Relaxed point defects in InAl3N4 (Cm)

Each is one defect in a periodic cell, named by the atoms that it adds and removes. Nearby atoms may have rearranged, and its site needn't be the most stable one. Unless it was free, the lattice is the bulk crystal's, which may come from another functional.

N in place of one Al atom (Al26In9N37, charge +3, atomic moments summing to 0.7 μB), loosely relaxed in r2SCAN:
72
Lattice="0 -9.6072 0 9.1687 0 4.9334 -8.4925 -4.8036 4.9261" pbc="T T T"
In 0.018 -6.377 0.022
In 0.014 -3.233 0.023
N 1.727 -9.61 0.938
N -1.499 -6.41 1.483
N -1.502 -3.201 1.484
N -1.479 -9.61 1.597
N 4.038 -9.61 2.206
Al -1.352 -11.246 2.537
Al -1.352 -7.972 2.536
Al -1.334 -4.806 2.489
Al 4.549 -6.366 2.571
Al 4.547 -3.236 2.568
Al 1.19 -9.611 2.747
Al -4.508 -4.808 2.843
Al -4.536 -11.211 2.885
Al -4.536 -8.012 2.885
Al 1.374 -6.402 2.87
Al 1.374 -3.211 2.87
N 3.238 -9.61 3.295
N 0.41 -11.216 3.43
N -5.499 -9.611 3.431
N 0.41 -8.006 3.429
N -5.499 -6.398 3.405
N 6.27 -6.423 3.414
N 0.399 -4.807 3.424
N -5.497 -3.218 3.406
N 6.268 -3.191 3.413
N 3.078 -6.412 3.629
N -2.812 -4.808 3.609
N 3.078 -3.197 3.628
N -2.84 -11.251 3.68
N 6.671 -9.613 3.654
N -2.841 -7.969 3.68
In -2.579 -9.61 4.936
In 9.01 -9.61 4.867
In 3.339 -8.028 4.88
In 3.336 -1.582 4.882
In -2.617 -6.35 4.964
In 3.282 -4.804 4.953
In -2.615 -3.263 4.962
Al -5.902 -12.854 5.277
Al -5.902 -6.368 5.277
Al 0.166 -11.202 5.382
Al -5.71 -9.609 5.379
Al 0.166 -8.019 5.38
Al 6.053 -6.412 5.406
Al 0.149 -4.807 5.387
Al 6.051 -3.202 5.406
Al 6.089 -9.612 5.527
N -0.752 -12.807 5.944
N -6.573 -11.229 5.943
N -0.72 -9.611 5.937
N -6.577 -7.992 5.941
N -0.75 -6.417 5.944
N 5.164 -4.808 5.929
N 5.155 -11.199 5.953
N 5.159 -8.024 5.953
N 1.817 -11.191 6.342
N 1.817 -8.027 6.339
N -4.101 -9.606 6.42
N 1.763 -4.805 6.395
N -4.22 -13.205 6.515
N -4.23 -6.022 6.513
Al 1.954 -9.608 7.398
Al 1.962 -6.416 7.371
Al 1.962 -3.196 7.373
Al -1.164 -12.754 7.795
Al -1.223 -9.611 7.777
Al -1.165 -6.47 7.794
N 0.532 -12.755 8.538
N 0.48 -9.608 8.533
N 0.529 -6.463 8.536

N in place of one Al atom (Al26In9N37, charge +1, atomic moments summing to 0.7 μB), loosely relaxed in r2SCAN:
72
Lattice="0 -9.6072 0 9.1687 0 4.9334 -8.4925 -4.8036 4.9261" pbc="T T T"
In 0.02 -6.39 0.015
In 0.019 -3.223 0.017
N 1.69 -9.611 0.919
N -1.5 -6.409 1.483
N -1.503 -3.201 1.483
N -1.497 -9.61 1.607
N 4.109 -9.609 2.255
Al -1.354 -11.237 2.538
Al -1.354 -7.981 2.537
Al 4.543 -6.421 2.545
Al -1.337 -4.805 2.494
Al 4.545 -3.188 2.545
Al 1.229 -9.611 2.743
Al -4.524 -11.216 2.876
Al -4.524 -8.005 2.878
Al 1.374 -6.41 2.871
Al -4.5 -4.807 2.851
Al 1.375 -3.205 2.871
N 3.147 -9.61 3.288
N -5.484 -12.822 3.411
N 0.402 -11.219 3.437
N -5.492 -9.611 3.43
N 0.401 -8.004 3.436
N -5.486 -6.399 3.409
N 6.271 -6.425 3.414
N 0.402 -4.808 3.424
N 6.272 -3.19 3.414
N 6.63 -9.61 3.648
N 3.079 -6.417 3.631
N -2.804 -4.806 3.625
N 3.08 -3.194 3.63
N -2.836 -11.261 3.693
N -2.836 -7.956 3.694
In 8.96 -9.607 4.832
In -2.577 -9.61 4.937
In 3.354 -8.061 4.852
In 3.299 -4.805 4.939
In 3.352 -1.551 4.853
In -2.633 -6.343 5.009
In -2.633 -3.267 5.007
Al -5.883 -12.871 5.312
Al -5.884 -6.351 5.311
Al 0.169 -11.213 5.391
Al -5.715 -9.61 5.384
Al 6.1 -9.611 5.445
Al 0.169 -8.009 5.39
Al 6.052 -6.418 5.397
Al 0.154 -4.807 5.394
Al 6.05 -3.196 5.397
N -6.583 -11.221 5.944
N -0.716 -9.611 5.94
N -6.584 -8.001 5.943
N 5.17 -4.808 5.933
N -0.744 -12.813 5.953
N 5.159 -11.202 5.956
N 5.161 -8.02 5.958
N -0.741 -6.41 5.954
N 1.832 -11.19 6.333
N 1.833 -8.03 6.332
N -4.102 -9.608 6.42
N 1.78 -4.805 6.389
N -4.275 -13.144 6.472
N -4.277 -6.08 6.472
Al 1.979 -12.799 7.376
Al 1.953 -9.609 7.394
Al 1.978 -6.42 7.375
Al -1.186 -12.825 7.832
Al -1.23 -9.611 7.787
Al -1.184 -6.396 7.833
N 0.551 -12.736 8.518
N 0.482 -9.609 8.533
N 0.552 -6.481 8.52

N in place of one Al atom (Al26In9N37, charge -1, atomic moments summing to 0.7 μB), loosely relaxed in r2SCAN:
72
Lattice="0 -9.6072 0 9.1687 0 4.9334 -8.4925 -4.8036 4.9261" pbc="T T T"
In 0.011 -6.403 0.02
In 0.011 -3.204 0.02
In 0.031 -9.606 0.115
N 1.892 -6.409 1.025
N 1.891 -3.201 1.025
N -1.518 -9.606 1.515
N -1.523 -6.388 1.461
N -1.523 -3.218 1.46
N 2.337 -9.61 2.336
Al -1.364 -11.235 2.514
Al 4.512 -9.607 2.491
Al -1.362 -7.978 2.515
Al 4.562 -6.416 2.515
Al -1.319 -4.803 2.491
Al 4.562 -3.19 2.515
Al -4.529 -11.202 2.841
Al -4.526 -8.014 2.842
Al 1.361 -6.413 2.898
Al -4.502 -4.804 2.859
Al 1.361 -3.197 2.899
N 1.46 -9.612 3.213
N -5.484 -12.803 3.4
N -5.51 -9.608 3.43
N -5.483 -6.415 3.4
N 6.29 -6.406 3.443
N 0.422 -4.806 3.438
N 6.291 -3.203 3.442
N 6.285 -9.608 3.452
N 0.195 -7.727 3.526
N 0.19 -1.888 3.527
N -2.853 -11.208 3.637
N -2.849 -8.006 3.64
N -2.794 -4.803 3.627
N 3.091 -6.486 3.655
N 3.091 -3.118 3.656
In 3.29 -10.98 4.839
In 3.291 -8.229 4.839
In -2.591 -9.608 4.942
In -2.539 -6.409 4.938
In 3.28 -4.802 4.915
In -2.536 -3.195 4.936
Al -5.65 -12.736 5.326
Al -5.651 -6.481 5.325
Al 0.159 -11.23 5.395
Al -5.721 -9.608 5.402
Al 6.029 -9.607 5.415
Al 0.159 -7.987 5.393
Al 6.029 -6.405 5.403
Al 0.17 -4.805 5.412
Al 6.029 -3.203 5.402
N -6.446 -4.806 5.775
N 5.139 -4.804 5.939
N -0.721 -12.832 6.016
N -0.726 -9.609 5.953
N 5.162 -7.992 5.954
N -0.723 -6.385 6.012
N 5.162 -1.615 5.953
N -4.079 -12.801 6.405
N 1.798 -11.21 6.385
N -4.11 -9.607 6.439
N 1.796 -8.004 6.385
N -4.081 -6.414 6.405
N 1.792 -4.804 6.408
Al 1.947 -12.806 7.405
Al 1.939 -9.607 7.398
Al 1.949 -6.41 7.404
Al -1.218 -12.827 7.844
Al -1.224 -9.608 7.804
Al -1.215 -6.389 7.842
N 0.506 -12.833 8.59
N 0.486 -9.607 8.553
N 0.51 -6.381 8.59

N in place of one Al atom (Al26In9N37, charge -3, atomic moments summing to 0.7 μB), loosely relaxed in r2SCAN:
72
Lattice="0 -9.6072 0 9.1687 0 4.9334 -8.4925 -4.8036 4.9261" pbc="T T T"
In 0.021 -6.375 0.055
N -1.489 -9.606 1.427
N -1.556 -6.424 1.44
N -1.528 -3.142 1.402
Al -1.336 -8.014 2.441
Al -1.361 -4.769 2.406
Al -1.338 -11.195 2.463
Al 4.548 -9.569 2.503
Al 4.545 -6.389 2.496
Al 4.53 -3.197 2.499
Al 1.371 -9.608 2.836
Al 1.326 -3.215 2.812
Al -4.482 -11.182 2.911
Al -4.501 -7.998 2.902
Al 1.32 -6.354 2.864
N 0.386 -4.776 2.981
N 0.385 -8.034 3.34
N 0.395 -11.19 3.403
N -5.485 -9.596 3.436
N -5.451 -12.671 3.531
N 6.234 -9.55 3.481
N 6.254 -6.367 3.456
N -2.883 -4.723 3.488
N 6.224 -3.209 3.455
N -2.772 -11.19 3.62
N 3.066 -9.586 3.624
N -2.762 -8.073 3.589
N -5.242 -6.459 3.608
N 3.05 -6.39 3.617
N 3.036 -3.179 3.601
In -2.75 -6.346 4.762
In 3.276 -11.199 4.933
In -8.454 -7.958 4.906
In 3.286 -7.978 4.947
In 3.174 -4.772 4.929
In -2.504 -3.251 4.915
In -2.554 -9.617 4.958
Al 0.181 -8.018 5.284
Al -5.68 -12.774 5.405
Al 0.151 -11.216 5.417
Al -5.731 -9.591 5.392
Al 6.036 -9.582 5.414
Al -5.668 -6.391 5.397
Al 6.009 -6.372 5.388
Al 6.012 -3.2 5.398
N 0.281 -6.143 5.649
N -6.585 -11.208 5.933
N -0.695 -9.57 5.943
N -6.586 -7.957 5.903
N -6.591 -4.794 5.925
N 5.147 -4.785 5.869
N -0.82 -12.6 6.04
N 5.136 -11.184 5.957
N 5.14 -7.993 5.958
N -1.023 -6.564 6.03
N -4.086 -12.793 6.417
N 1.795 -11.198 6.42
N -4.109 -9.59 6.404
N 1.785 -8.069 6.401
N -4.065 -6.38 6.464
N 2.496 -4.786 6.863
Al 1.52 -6.301 7.091
Al 1.958 -9.606 7.436
Al 2.012 -12.748 7.497
Al 4.382 -4.801 7.692
Al -1.232 -12.755 7.794
Al -1.23 -9.589 7.797
Al -1.394 -6.381 7.87
N 0.35 -6.381 8.513
N 0.487 -12.77 8.565
N 0.479 -9.595 8.564
In 0.725 -4.801 9.815

N in place of one Al atom (Al26In9N37, charge -5, atomic moments summing to 0.7 μB), loosely relaxed in r2SCAN:
72
Lattice="0 -9.6072 0 9.1687 0 4.9334 -8.4925 -4.8036 4.9261" pbc="T T T"
In 0.036 -6.357 0.019
N 1.761 -9.585 1.019
N 1.87 -6.358 1.031
N -1.548 -6.341 1.422
N -1.542 -3.244 1.435
N -1.459 -9.594 1.626
Al -1.45 -7.921 2.466
Al 4.54 -6.416 2.484
Al -1.343 -4.788 2.489
Al 4.608 -3.166 2.529
Al -1.449 -1.669 2.473
Al 0.951 -9.586 2.749
Al -4.555 -11.226 2.835
Al 1.328 -3.203 2.823
Al -4.555 -7.97 2.889
Al 1.349 -6.379 2.864
Al -4.517 -4.796 2.897
N 0.215 -7.829 3.308
N 0.226 -1.744 3.283
N -5.48 -12.834 3.44
N -5.524 -6.369 3.44
N 6.299 -6.398 3.423
N 0.385 -4.793 3.421
N -5.462 -9.596 3.46
N 6.35 -3.352 3.504
N -2.863 -11.239 3.635
N -2.855 -8.002 3.638
N -2.796 -4.778 3.623
N 3.029 -3.17 3.583
N 3.059 -6.417 3.653
N 6.803 -9.478 3.805
N 1.788 -9.609 4.324
In 3.565 -1.272 4.431
In 3.358 -8.173 4.797
In -2.576 -9.625 4.937
In -2.551 -6.39 4.935
In 3.249 -4.745 4.919
In -2.583 -12.813 5.04
Al 0.509 -11.007 5.229
Al 0.368 -8.127 5.282
Al -5.732 -12.811 5.423
Al -5.692 -9.583 5.418
Al -5.829 -6.365 5.383
Al 6.014 -6.373 5.364
Al 0.146 -4.791 5.427
Al 6.026 -3.227 5.381
Al 6.07 -9.556 5.471
N -0.682 -9.611 5.914
N -6.684 -8.021 5.897
N -0.706 -6.417 5.94
N 5.206 -1.61 5.942
N -0.659 -12.77 5.95
N 5.2 -7.932 6.024
N 5.103 -4.799 5.959
N -4.197 -6.631 6.162
N -4.168 -12.628 6.312
N 1.997 -11.234 6.415
N -4.083 -9.587 6.446
N 1.779 -4.791 6.419
N 1.897 -7.955 6.452
Al 2.015 -12.77 7.39
Al 2.031 -9.621 7.364
Al 1.927 -6.396 7.413
N -3.52 -6.071 7.452
Al -1.136 -12.774 7.825
Al -1.173 -9.635 7.766
Al -1.489 -6.315 7.79
N 0.606 -12.705 8.543
N 0.539 -9.627 8.493
N 0.443 -6.443 8.488
In 0.467 -14.401 9.741
In 0.63 -8.007 9.795

N in place of one In atom (Al27In8N37, charge +2), loosely relaxed in r2SCAN:
72
Lattice="0 -9.6072 0 9.1687 0 4.9334 -8.4925 -4.8036 4.9261" pbc="T T T"
In 0.001 -6.468 0.024
In 0 -3.135 0.024
N -1.199 -9.608 0.957
N 1.77 -9.607 0.974
N 1.859 -6.406 1.014
N 1.858 -3.203 1.014
N -1.507 -6.383 1.458
N -1.508 -3.223 1.458
Al -1.261 -7.951 2.424
Al -1.262 -1.655 2.424
Al 4.468 -9.608 2.454
Al 4.532 -6.411 2.486
Al -1.33 -4.802 2.495
Al 4.533 -3.192 2.488
Al 1.321 -9.608 2.846
Al -4.502 -11.192 2.86
Al -4.504 -8.022 2.858
Al 1.374 -6.4 2.879
Al -4.498 -4.805 2.884
Al 1.373 -3.207 2.88
N -5.49 -12.81 3.436
N 0.379 -11.212 3.439
N -5.482 -9.607 3.435
N 6.182 -9.608 3.382
N 0.382 -8.004 3.438
N -5.491 -6.405 3.437
N 6.301 -6.423 3.444
N 6.302 -3.186 3.445
N -2.745 -11.164 3.537
N -2.746 -8.045 3.534
N 0.389 -4.805 3.452
N 3.026 -9.609 3.637
N 3.079 -6.411 3.639
N -2.788 -4.8 3.637
N 3.078 -3.193 3.641
In -2.597 -12.778 4.916
In -2.587 -9.603 4.927
In -2.6 -6.431 4.916
In 3.285 -4.802 4.945
In 3.244 -11.212 4.975
In 3.242 -8.003 4.973
Al 5.989 -9.607 5.278
Al -5.775 -12.822 5.383
Al 0.141 -11.211 5.435
Al -5.733 -9.607 5.392
Al 0.14 -8.001 5.434
Al -5.775 -6.394 5.383
Al 6.036 -6.4 5.403
Al 0.148 -4.804 5.41
Al 6.035 -3.21 5.402
N 5.169 -11.188 5.934
N 5.167 -8.029 5.933
N -0.73 -12.814 6.014
N -0.732 -9.607 5.966
N -0.733 -6.4 6.011
N 5.149 -4.806 5.957
N -4.137 -12.805 6.377
N -4.104 -9.604 6.406
N -4.138 -6.408 6.377
N 1.761 -4.803 6.423
N 1.731 -11.257 6.524
N 1.73 -7.955 6.523
Al 1.942 -9.606 7.479
Al 1.962 -6.315 7.486
Al 1.963 -3.292 7.486
Al -1.341 -12.863 7.809
Al -1.237 -9.607 7.811
Al -1.34 -6.352 7.807
N 0.468 -9.606 8.611
N 0.417 -13.243 8.873
N 0.418 -5.973 8.87
N 0.359 -4.802 9.667

N in place of one In atom (Al27In8N37, charge -2), loosely relaxed in r2SCAN:
72
Lattice="0 -9.6072 0 9.1687 0 4.9334 -8.4925 -4.8036 4.9261" pbc="T T T"
In -0.018 -6.401 0.027
N -0.334 -8.792 0.583
N -1.479 -9.626 1.186
N -1.553 -6.299 1.465
N -1.508 -3.2 1.452
Al -1.24 -7.998 2.252
Al -1.3 -1.569 2.365
Al 4.36 -0.044 2.354
Al 4.561 -6.395 2.477
Al -1.349 -4.76 2.481
Al 4.567 -3.219 2.477
Al 1.392 -9.612 2.779
Al -4.479 -8.022 2.814
Al 1.372 -3.2 2.842
Al -4.515 -11.228 2.856
Al 1.37 -6.411 2.851
Al -4.529 -4.811 2.878
N 6.157 -0.045 3.343
N -5.511 -12.825 3.442
N 0.38 -11.212 3.409
N -5.475 -9.619 3.409
N 0.407 -8.016 3.394
N -5.467 -6.443 3.39
N 6.278 -6.402 3.436
N 0.39 -4.795 3.435
N 6.273 -3.227 3.433
N -2.764 -11.188 3.548
N -2.726 -8.031 3.481
N 3.082 -6.39 3.609
N -2.813 -4.767 3.628
N 3.08 -3.201 3.611
N 3.049 -9.654 3.693
In -2.566 -6.443 4.848
In -2.569 -12.772 4.935
In -2.579 -9.579 4.874
In 3.284 -8.01 4.913
In 3.26 -4.796 4.948
In 3.228 -11.246 5.003
Al 6.004 -9.628 5.263
Al -5.74 -12.846 5.405
Al 0.15 -11.231 5.421
Al -5.735 -9.617 5.379
Al 0.17 -8.022 5.366
Al -5.711 -6.427 5.365
Al 6.031 -6.377 5.388
Al 0.156 -4.825 5.411
Al 6.046 -3.204 5.382
N -6.619 -11.21 5.927
N -0.732 -9.62 5.938
N -6.622 -8.03 5.923
N 5.162 -8.007 5.888
N -0.732 -6.427 5.899
N 5.126 -4.788 5.947
N 5.141 -1.608 5.935
N -0.716 -12.831 6.017
N -6.274 -4.851 6.056
N -4.049 -6.505 6.333
N -4.08 -12.756 6.381
N -4.092 -9.615 6.37
N 1.783 -8.043 6.394
N 1.763 -4.825 6.425
N 1.714 -11.304 6.532
Al 1.93 -9.625 7.445
Al 1.902 -6.424 7.455
Al 1.838 -3.352 7.614
Al -1.217 -9.605 7.808
Al -1.22 -6.388 7.793
Al -1.302 -12.896 7.879
N 0.447 -6.343 8.503
N 0.479 -9.587 8.583
N 0.313 -13.052 8.906
In 0.676 -7.846 9.826

N in place of one In atom (Al27In8N37, charge -4), loosely relaxed in r2SCAN:
72
Lattice="0 -9.6072 0 9.1687 0 4.9334 -8.4925 -4.8036 4.9261" pbc="T T T"
In -0.004 -6.582 0.008
N -1.573 -10.117 0.978
N -1.515 -6.372 1.49
N -1.514 -3.266 1.495
N -0.682 -9.355 1.893
Al -1.3 -11.179 2.423
Al 4.383 -9.604 2.36
Al -1.319 -4.802 2.478
Al 4.579 -3.211 2.464
Al 1.105 -9.574 2.597
Al -1.219 -7.844 2.621
Al -4.518 -11.208 2.797
Al -4.493 -8.013 2.815
Al 1.382 -3.212 2.841
Al 1.431 -6.369 2.879
Al -4.503 -4.803 2.857
N -5.474 -12.802 3.376
N -5.472 -9.609 3.402
N -5.452 -6.417 3.368
N 6.293 -6.398 3.424
N 0.414 -4.799 3.419
N 6.289 -3.209 3.43
N 2.938 -9.595 3.529
N 0.412 -1.713 3.473
N -2.806 -11.181 3.556
N -2.802 -7.964 3.6
N 0.476 -7.829 3.579
N 3.149 -6.376 3.606
N -2.797 -4.795 3.618
N 3.101 -3.228 3.574
In 3.194 -11.179 4.847
In -2.583 -12.768 4.892
In -2.545 -9.59 4.877
In 3.266 -8.044 4.864
In 3.329 -4.784 4.928
In 9.127 -3.014 4.926
In -2.599 -6.383 4.95
Al 6.014 -9.67 5.242
Al -5.753 -12.836 5.347
Al -5.76 -6.387 5.343
Al 0.178 -11.226 5.388
Al -5.744 -9.604 5.364
Al 0.208 -7.958 5.45
Al 6.067 -6.426 5.388
Al 0.169 -4.8 5.383
Al 6.062 -3.194 5.398
N -6.606 -11.203 5.936
N -6.626 -8.013 5.909
N 5.167 -8.038 5.89
N -0.743 -6.376 5.936
N -6.423 -4.809 5.899
N 5.175 -4.819 5.939
N -0.739 -3.21 5.92
N 5.054 -1.643 5.865
N -0.702 -9.595 5.953
N -4.098 -12.75 6.34
N 1.778 -11.212 6.417
N -4.084 -9.602 6.354
N 1.839 -8.019 6.415
N -4.119 -6.463 6.359
N 1.804 -4.802 6.353
Al -3.902 -11.195 7.378
Al 1.954 -6.381 7.428
Al 1.897 -12.849 7.455
Al 1.93 -9.611 7.452
Al -1.213 -12.865 7.809
Al -1.174 -9.606 7.834
Al -1.191 -6.336 7.833
N -2.35 -4.803 8.22
N 0.498 -6.412 8.425
N 0.446 -12.864 8.511
N 0.506 -9.616 8.638

N in place of one In atom (Al27In8N37, charge +1, atomic moments summing to 0.7 μB), loosely relaxed in r2SCAN:
72
Lattice="0 -9.6072 0 9.1687 0 4.9334 -8.4925 -4.8036 4.9261" pbc="T T T"
In 0.007 -6.494 0.014
In 0.007 -3.108 0.014
N -1.265 -9.606 0.961
N 1.886 -9.607 1.031
N 1.865 -6.407 1.014
N 1.864 -3.201 1.015
N -1.501 -6.387 1.457
N -1.5 -3.218 1.457
Al 4.446 -9.607 2.448
Al -1.257 -7.98 2.401
Al -1.257 -1.625 2.4
Al 4.542 -6.409 2.491
Al -1.325 -4.802 2.487
Al 4.541 -3.196 2.492
Al 1.361 -9.608 2.83
Al -4.502 -11.198 2.86
Al -4.503 -8.017 2.859
Al 1.375 -6.406 2.875
Al -4.504 -4.804 2.886
Al 1.374 -3.203 2.876
N -5.489 -12.809 3.439
N 0.386 -11.208 3.435
N -5.482 -9.608 3.435
N 6.158 -9.608 3.372
N 0.387 -8.009 3.435
N -5.488 -6.406 3.44
N 6.3 -6.417 3.446
N 0.393 -4.805 3.449
N 6.299 -3.191 3.446
N -2.741 -11.159 3.529
N -2.741 -8.05 3.528
N 3.081 -6.41 3.641
N -2.788 -4.801 3.629
N 3.079 -3.196 3.643
N 3.039 -9.609 3.681
In -2.592 -12.773 4.907
In -2.586 -9.605 4.926
In -2.594 -6.436 4.907
In 3.242 -11.22 4.992
In 3.24 -7.995 4.99
In 3.282 -4.804 4.953
Al 5.99 -9.608 5.275
Al -5.763 -12.842 5.406
Al 0.141 -11.213 5.428
Al -5.735 -9.608 5.397
Al 0.141 -8 5.428
Al -5.763 -6.373 5.407
Al 6.04 -6.402 5.403
Al 0.148 -4.804 5.41
Al 6.04 -3.207 5.403
N 5.164 -11.194 5.936
N 5.162 -8.023 5.936
N -0.734 -12.813 5.998
N -0.73 -9.607 5.968
N -0.735 -6.401 5.998
N 5.151 -4.805 5.959
N -4.11 -12.788 6.38
N -4.103 -9.606 6.406
N -4.11 -6.425 6.382
N 1.759 -4.803 6.43
N 1.721 -11.26 6.533
N 1.721 -7.952 6.533
Al 1.936 -9.606 7.485
Al 1.939 -6.311 7.514
Al 1.938 -3.295 7.514
Al -1.34 -12.87 7.807
Al -1.232 -9.607 7.819
Al -1.34 -6.345 7.807
N 0.47 -9.605 8.624
N 0.358 -13.222 8.823
N 0.358 -5.991 8.821
N 0.311 -4.802 9.642

N in place of one In atom (Al27In8N37, charge -1, atomic moments summing to 0.7 μB), loosely relaxed in r2SCAN:
72
Lattice="0 -9.6072 0 9.1687 0 4.9334 -8.4925 -4.8036 4.9261" pbc="T T T"
In 0.013 -6.376 0.026
N -0.345 -8.775 0.456
N -1.413 -9.515 1.118
N -1.497 -3.184 1.446
N -1.524 -6.332 1.466
Al -1.26 -7.963 2.375
Al -1.269 -1.569 2.378
Al 4.446 -0.046 2.407
Al 4.551 -6.41 2.477
Al -1.339 -4.761 2.477
Al 4.552 -3.215 2.478
Al 1.396 -9.619 2.795
Al -4.495 -8.022 2.825
Al 1.376 -3.206 2.846
Al -4.506 -11.219 2.852
Al 1.376 -6.41 2.857
Al -4.521 -4.816 2.874
N 6.171 -0.056 3.343
N -5.498 -12.824 3.441
N 0.388 -11.21 3.42
N -5.477 -9.622 3.411
N 0.403 -8.019 3.403
N -5.47 -6.437 3.394
N 6.284 -6.422 3.434
N 0.392 -4.8 3.434
N 6.27 -3.229 3.424
N -2.747 -11.168 3.532
N -2.749 -8.03 3.518
N 3.083 -6.398 3.618
N -2.804 -4.771 3.62
N 3.079 -3.205 3.622
N 3.066 -9.65 3.664
In -2.579 -12.768 4.919
In -2.582 -9.587 4.899
In 3.283 -8.014 4.92
In -2.593 -6.426 4.877
In 3.237 -11.242 4.995
In 3.269 -4.803 4.954
Al 6.001 -9.621 5.248
Al -5.755 -12.866 5.409
Al 0.149 -11.234 5.425
Al -5.73 -9.618 5.381
Al 0.166 -8.022 5.38
Al -5.753 -6.407 5.367
Al 6.04 -6.391 5.391
Al 0.153 -4.829 5.407
Al 6.052 -3.206 5.375
N -6.612 -11.217 5.931
N -0.729 -9.624 5.941
N -6.62 -8.036 5.928
N 5.169 -8.019 5.9
N -0.741 -6.429 5.903
N 5.144 -4.796 5.946
N 5.161 -1.597 5.929
N -0.721 -12.834 6.015
N -6.475 -4.845 5.982
N -4.093 -6.473 6.347
N -4.094 -12.791 6.382
N -4.096 -9.621 6.38
N 1.782 -8.04 6.398
N 1.76 -4.823 6.429
N 1.722 -11.303 6.529
Al 1.934 -9.625 7.441
Al 1.903 -6.42 7.462
Al 1.879 -3.342 7.587
Al -1.227 -9.614 7.804
Al -1.209 -6.41 7.793
Al -1.324 -12.904 7.85
N 0.448 -6.341 8.52
N 0.473 -9.601 8.573
N 0.289 -13.087 8.915
In 0.691 -7.864 9.818

N in place of one In atom (Al27In8N37, charge -3, atomic moments summing to 0.7 μB), loosely relaxed in r2SCAN:
72
Lattice="0 -9.6072 0 9.1687 0 4.9334 -8.4925 -4.8036 4.9261" pbc="T T T"
N -1.549 -10.081 1.019
N -1.508 -6.354 1.472
N -1.504 -3.272 1.469
N -0.716 -9.334 1.829
Al 4.402 -9.601 2.383
Al -1.265 -1.655 2.432
Al -1.317 -4.797 2.475
Al 4.571 -3.209 2.461
Al -1.218 -7.795 2.608
Al 1.14 -9.583 2.65
Al -4.512 -11.209 2.803
Al -4.494 -8.008 2.821
Al 1.393 -3.216 2.841
Al 1.433 -6.37 2.874
Al -4.506 -4.804 2.856
N -5.471 -12.801 3.382
N -5.465 -9.609 3.401
N -5.46 -6.413 3.381
N 6.29 -6.4 3.415
N 0.414 -4.8 3.418
N 6.288 -3.213 3.417
N -2.78 -11.181 3.535
N 0.41 -1.698 3.458
N 2.954 -9.595 3.553
N -2.783 -7.973 3.591
N 0.466 -7.856 3.554
N 3.143 -6.381 3.611
N -2.794 -4.797 3.612
N 3.104 -3.224 3.586
In -2.595 -12.774 4.893
In 3.22 -11.183 4.865
In -2.553 -9.596 4.881
In 3.262 -8.034 4.887
In 3.313 -4.79 4.937
In -2.611 -6.382 4.951
Al 5.99 -9.65 5.208
Al -5.767 -12.84 5.355
Al 0.179 -11.228 5.391
Al -5.739 -9.607 5.364
Al 0.202 -7.966 5.441
Al -5.778 -6.374 5.354
Al 6.069 -6.415 5.376
Al 0.164 -4.799 5.381
Al 6.062 -3.209 5.381
N -6.609 -11.201 5.935
N -0.704 -9.6 5.939
N -6.62 -8.016 5.913
N 5.181 -8.036 5.893
N -0.742 -6.384 5.931
N -6.487 -4.801 5.912
N 5.169 -4.818 5.935
N -0.743 -3.207 5.912
N 5.101 -1.625 5.872
N -4.105 -12.761 6.345
N 1.786 -11.216 6.411
N -4.084 -9.605 6.354
N 1.821 -8.005 6.429
N -4.129 -6.447 6.365
N 1.79 -4.804 6.366
Al -3.91 -11.2 7.381
Al 1.937 -9.614 7.44
Al 1.895 -12.85 7.461
Al 1.924 -6.367 7.458
Al -1.207 -12.855 7.799
Al -1.181 -9.613 7.818
Al -1.195 -6.357 7.813
N -2.329 -4.807 8.226
N 0.443 -12.87 8.521
N 0.469 -6.374 8.498
N 0.504 -9.625 8.61
In 0.681 -11.369 9.85
In 0.662 -7.877 9.829

Al in place of one N atom (Al28In9N35, charge +2), loosely relaxed in r2SCAN:
72
Lattice="0 -9.6072 0 9.1687 0 4.9334 -8.4925 -4.8036 4.9261" pbc="T T T"
N 1.891 -6.437 1.058
N 1.889 -3.151 1.054
N 1.855 -0.137 1.089
N -1.497 -6.353 1.448
N -1.496 -3.241 1.465
N -1.276 -9.602 1.588
Al -1.473 -7.89 2.483
Al 4.545 -6.427 2.547
Al -1.369 -4.82 2.494
Al 4.6 -3.269 2.505
Al -1.448 -1.697 2.482
Al 2.653 -1.427 2.542
Al 0.579 -9.561 2.576
Al 4.684 -9.583 2.586
Al -4.499 -8.028 2.846
Al -4.511 -4.779 2.823
Al -4.523 -11.211 2.905
Al 1.375 -6.46 2.91
Al 1.231 -3.377 2.894
N -5.49 -6.404 3.292
N -5.498 -9.6 3.448
N 0.287 -7.962 3.439
N 6.29 -6.399 3.429
N 6.288 -3.209 3.424
N 0.383 -1.674 3.383
N -5.498 -12.827 3.468
N 6.375 -9.612 3.475
N 0.35 -4.885 3.462
N -2.831 -4.806 3.63
N 3.019 -3.043 3.568
N -2.829 -11.222 3.673
N -2.847 -8.011 3.679
N 3.077 -6.443 3.694
In -8.451 -11.187 4.942
In 3.376 -8.126 4.942
In -2.605 -6.399 4.95
In 3.264 -4.732 4.903
In -2.616 -12.828 4.971
In 3.399 -10.808 4.995
In -2.584 -9.615 4.97
Al -5.751 -6.467 5.097
Al -5.723 -12.847 5.447
Al 0.193 -11.218 5.407
Al -5.71 -9.634 5.413
Al 6.111 -9.574 5.445
Al 0.157 -8.009 5.402
Al 6.06 -6.361 5.38
Al 0.138 -4.811 5.429
Al 6.048 -3.202 5.384
N -0.733 -12.806 5.94
N -0.706 -9.625 5.938
N 5.134 -4.769 5.909
N 5.266 -11.195 5.998
N 5.327 -7.964 6.018
N -0.756 -6.407 5.958
N 1.823 -11.197 6.374
N -4.116 -9.64 6.444
N 1.769 -7.985 6.378
N -4.205 -6.408 6.418
N 1.774 -4.773 6.389
N -4.124 -12.858 6.489
Al 1.937 -6.403 7.328
Al 1.979 -12.781 7.39
Al 1.952 -9.583 7.392
Al -1.204 -12.766 7.792
Al -1.206 -9.624 7.792
Al -1.206 -6.438 7.797
N 0.503 -12.75 8.519
N 0.498 -9.607 8.544
N 0.507 -6.448 8.511
In 0.689 -4.8 9.699
In 0.684 -8.018 9.853
